Relaxed crystal structures

Ba2NiUO6 (Fm-3m), relaxed in HSE06:
{"group": "Fm-3m", "cell": {"a": 8.331}, "sites": [["Ba", "8c", 0.25, 0.25, 0.25], ["Ni", "4a", 0, 0, 0], ["U", "4b", 0.5, 0.5, 0.5], ["O", "24e", 0.2525, 0, 0]]}

TlBa2UO6 (Fm-3m), relaxed in r2SCAN+U:
{"group": "Fm-3m", "cell": {"a": 8.72}, "sites": [["Ba", "8c", 0.25, 0.25, 0.25], ["Tl", "4a", 0, 0, 0], ["U", "4b", 0.5, 0.5, 0.5], ["O", "24e", 0.2559, 0, 0]]}

Ba2CuUO6 (I4/mmm), relaxed in r2SCAN+U:
{"group": "I4/mmm", "cell": {"a": 5.772, "c": 8.927}, "sites": [["Ba", "4d", 0, 0.5, 0.25], ["Cu", "2a", 0, 0, 0], ["U", "2b", 0, 0, 0.5], ["O", "4e", 0, 0, 0.2734], ["O", "8h", 0.242, 0.242, 0]]}

Ba2PdWO6 (Fm-3m), relaxed in r2SCAN+U:
{"group": "Fm-3m", "cell": {"a": 8.267}, "sites": [["Ba", "8c", 0.25, 0.25, 0.25], ["Pd", "4a", 0, 0, 0], ["W", "4b", 0.5, 0.5, 0.5], ["O", "24e", 0.2678, 0, 0]]}
